Relaxed structures: I41/amd Sn(110) on Pmmn RuB2(110)

7 cells of Sn(110) on 4 of RuB2(110), with [1-10] along [001]; the film is strained by −2.1% and −2.2% in the plane and +1.8% along its normal. The learned potential PET-MAD placed the film on the substrate, for up to three pairs of terminations. DFT then relaxed up to 6 Å on each side of the interface, with the rest of the substrate held and the rest of the film rigid, and the same atoms of each slab alone.

The interface (B80Ru40Sn42), relaxed in r2SCAN+rVV10:
162
Lattice="-8.0754 0 0 -4.0377 -10.9105 0 0 0 36" pbc="T T F"
B -9.51 -9.457 6.53
B -5.473 -9.457 6.53
B -6.637 -6.73 6.53
B -2.599 -6.73 6.53
B -9.51 -4.002 6.53
B -5.473 -4.002 6.53
B -6.637 -1.275 6.53
B -2.599 -1.275 6.53
Ru -11.493 -10.297 6.922
Ru -7.456 -10.297 6.922
Ru -8.689 -7.566 6.922
Ru -4.651 -7.566 6.922
Ru -7.456 -4.841 6.922
Ru -3.418 -4.841 6.922
Ru -8.689 -2.111 6.922
Ru -4.652 -2.111 6.922
B -10.668 -8.341 7.192
B -6.63 -8.341 7.192
B -9.513 -5.613 7.187
B -5.475 -5.613 7.187
B -6.63 -2.886 7.192
B -2.592 -2.886 7.192
B -5.475 -0.158 7.187
B -1.438 -0.158 7.187
B -10.65 -10.696 8.816
B -6.612 -10.696 8.816
B -9.536 -7.967 8.816
B -5.498 -7.967 8.816
B -6.612 -5.241 8.816
B -2.575 -5.241 8.816
B -5.498 -2.512 8.816
B -1.461 -2.512 8.816
Ru -7.459 -8.738 9.329
Ru -3.421 -8.738 9.329
Ru -8.689 -6.011 9.329
Ru -4.651 -6.011 9.329
Ru -7.459 -3.283 9.329
Ru -3.421 -3.283 9.329
Ru -4.651 -0.555 9.329
Ru -0.613 -0.555 9.329
B -9.543 -9.521 9.77
B -5.505 -9.521 9.77
B -6.606 -6.794 9.769
B -2.568 -6.794 9.769
B -9.543 -4.066 9.77
B -5.505 -4.066 9.77
B -6.606 -1.338 9.769
B -2.568 -1.338 9.769
B -10.65 -9.184 11.247
B -6.613 -9.184 11.247
B -9.538 -6.456 11.247
B -5.5 -6.456 11.247
B -6.613 -3.729 11.247
B -2.575 -3.729 11.247
B -5.5 -1.001 11.247
B -1.463 -1.001 11.247
Ru -8.694 -9.956 11.722
Ru -4.656 -9.956 11.722
Ru -7.457 -7.229 11.722
Ru -3.42 -7.229 11.722
Ru -8.694 -4.501 11.722
Ru -4.656 -4.501 11.722
Ru -7.457 -1.773 11.722
Ru -3.42 -1.773 11.722
B -10.65 -10.728 12.198
B -6.613 -10.728 12.198
B -9.538 -8.001 12.198
B -5.5 -8.001 12.198
B -6.613 -5.273 12.198
B -2.575 -5.273 12.198
B -5.5 -2.546 12.198
B -1.463 -2.546 12.198
B -9.547 -10.387 13.68
B -5.511 -10.379 13.679
B -6.604 -7.654 13.681
B -10.644 -7.649 13.679
B -9.551 -4.921 13.684
B -5.511 -4.927 13.684
B -6.606 -2.196 13.683
B -2.568 -2.205 13.683
Ru -8.686 -8.438 14.131
Ru -7.467 -5.713 14.142
Ru -4.648 -2.983 14.14
Ru -7.465 -0.257 14.148
Ru -3.431 -0.261 14.13
Ru -4.648 -8.432 14.152
Ru -3.434 -5.706 14.153
Ru -8.686 -2.982 14.15
B -10.642 -9.204 14.621
B -6.604 -9.209 14.628
B -9.554 -6.478 14.627
B -5.51 -6.482 14.644
B -6.6 -3.751 14.629
B -5.51 -1.027 14.641
B -1.478 -1.023 14.624
B -2.572 -3.752 14.652
B -9.532 -8.852 16.173
B -5.525 -8.824 16.224
B -6.626 -6.126 16.193
B -2.576 -6.1 16.228
B -5.509 -3.396 16.209
B -1.453 -3.372 16.219
B -2.588 -0.67 16.186
B -6.604 -0.64 16.219
Ru -11.513 -9.609 16.549
Ru -7.468 -9.64 16.532
Ru -8.694 -6.887 16.539
Ru -4.655 -6.881 16.59
Ru -7.475 -4.174 16.553
Ru -3.41 -4.148 16.605
Ru -4.659 -1.448 16.57
Ru -0.599 -1.401 16.564
B -5.483 -10.424 16.931
B -10.656 -7.7 16.934
B -9.536 -10.402 17.03
B -6.649 -7.69 17.043
B -9.498 -4.96 16.985
B -5.512 -4.97 17.008
B -6.646 -2.238 16.977
B -2.567 -2.226 17.007
Sn -3.946 -2.604 19.049
Sn -8.291 -10.497 19.079
Sn -3.95 -8.751 19.069
Sn -7.942 -7.504 19.145
Sn -4.259 -5.622 19.064
Sn -7.933 -4.461 19.236
Sn -8.107 -1.399 19.215
Sn -6.114 -9.622 21.018
Sn -2.106 -4.978 21.123
Sn -10.107 -7.969 21.186
Sn -6.056 -3.183 21.215
Sn -6.238 -0.133 21.159
Sn -6.123 -6.335 21.261
Sn -2.077 -1.871 21.251
Sn -4.167 -10.43 23.33
Sn -8.144 -8.892 23.296
Sn -4.093 -7.359 23.337
Sn -8.183 -5.702 23.342
Sn -4.107 -4.26 23.299
Sn -8.159 -2.653 23.335
Sn -4.138 -1.04 23.289
Sn -10.21 -9.572 25.372
Sn -6.172 -8.013 25.372
Sn -10.21 -6.455 25.372
Sn -6.172 -4.896 25.372
Sn -2.135 -3.337 25.372
Sn -6.172 -1.779 25.372
Sn -2.135 -0.22 25.372
Sn -8.19 -10.363 27.534
Sn -4.152 -8.804 27.534
Sn -8.19 -7.245 27.534
Sn -4.152 -5.687 27.534
Sn -8.19 -4.128 27.534
Sn -4.152 -2.57 27.534
Sn -8.19 -1.011 27.534
Sn -6.172 -9.579 29.572
Sn -10.21 -8.021 29.572
Sn -6.172 -6.462 29.572
Sn -2.134 -4.904 29.572
Sn -6.172 -3.345 29.572
Sn -2.134 -1.786 29.572
Sn -6.172 -0.227 29.572

The strained slab of I41/amd Sn(110) alone (Sn42), relaxed in r2SCAN+rVV10:
42
Lattice="-8.0754 0 0 -4.0377 -10.9105 0 0 0 24" pbc="T T F"
Sn -7.989 -10.838 6.745
Sn -3.951 -9.28 6.745
Sn -7.99 -7.721 6.745
Sn -3.951 -6.162 6.745
Sn -7.99 -4.604 6.745
Sn -3.952 -3.045 6.746
Sn -7.99 -1.486 6.745
Sn -10.193 -10.887 8.716
Sn -6.155 -9.328 8.716
Sn -10.193 -7.769 8.717
Sn -6.156 -6.21 8.716
Sn -2.118 -4.652 8.717
Sn -6.156 -3.093 8.716
Sn -2.118 -1.534 8.716
Sn -4.167 -10.659 10.973
Sn -8.204 -9.1 10.973
Sn -4.167 -7.541 10.973
Sn -8.204 -5.983 10.973
Sn -4.167 -4.424 10.973
Sn -8.204 -2.865 10.973
Sn -4.167 -1.307 10.973
Sn -10.36 -9.389 13.022
Sn -6.322 -7.831 13.022
Sn -10.36 -6.272 13.022
Sn -6.322 -4.713 13.022
Sn -2.285 -3.155 13.022
Sn -6.322 -1.596 13.022
Sn -2.285 -0.037 13.022
Sn -8.34 -10.18 15.184
Sn -4.302 -8.622 15.184
Sn -8.34 -7.063 15.184
Sn -4.302 -5.504 15.184
Sn -8.34 -3.946 15.184
Sn -4.302 -2.387 15.184
Sn -8.34 -0.828 15.184
Sn -6.322 -9.397 17.222
Sn -10.36 -7.838 17.222
Sn -6.322 -6.279 17.222
Sn -2.284 -4.721 17.222
Sn -6.322 -3.162 17.222
Sn -2.284 -1.604 17.222
Sn -6.322 -0.045 17.222
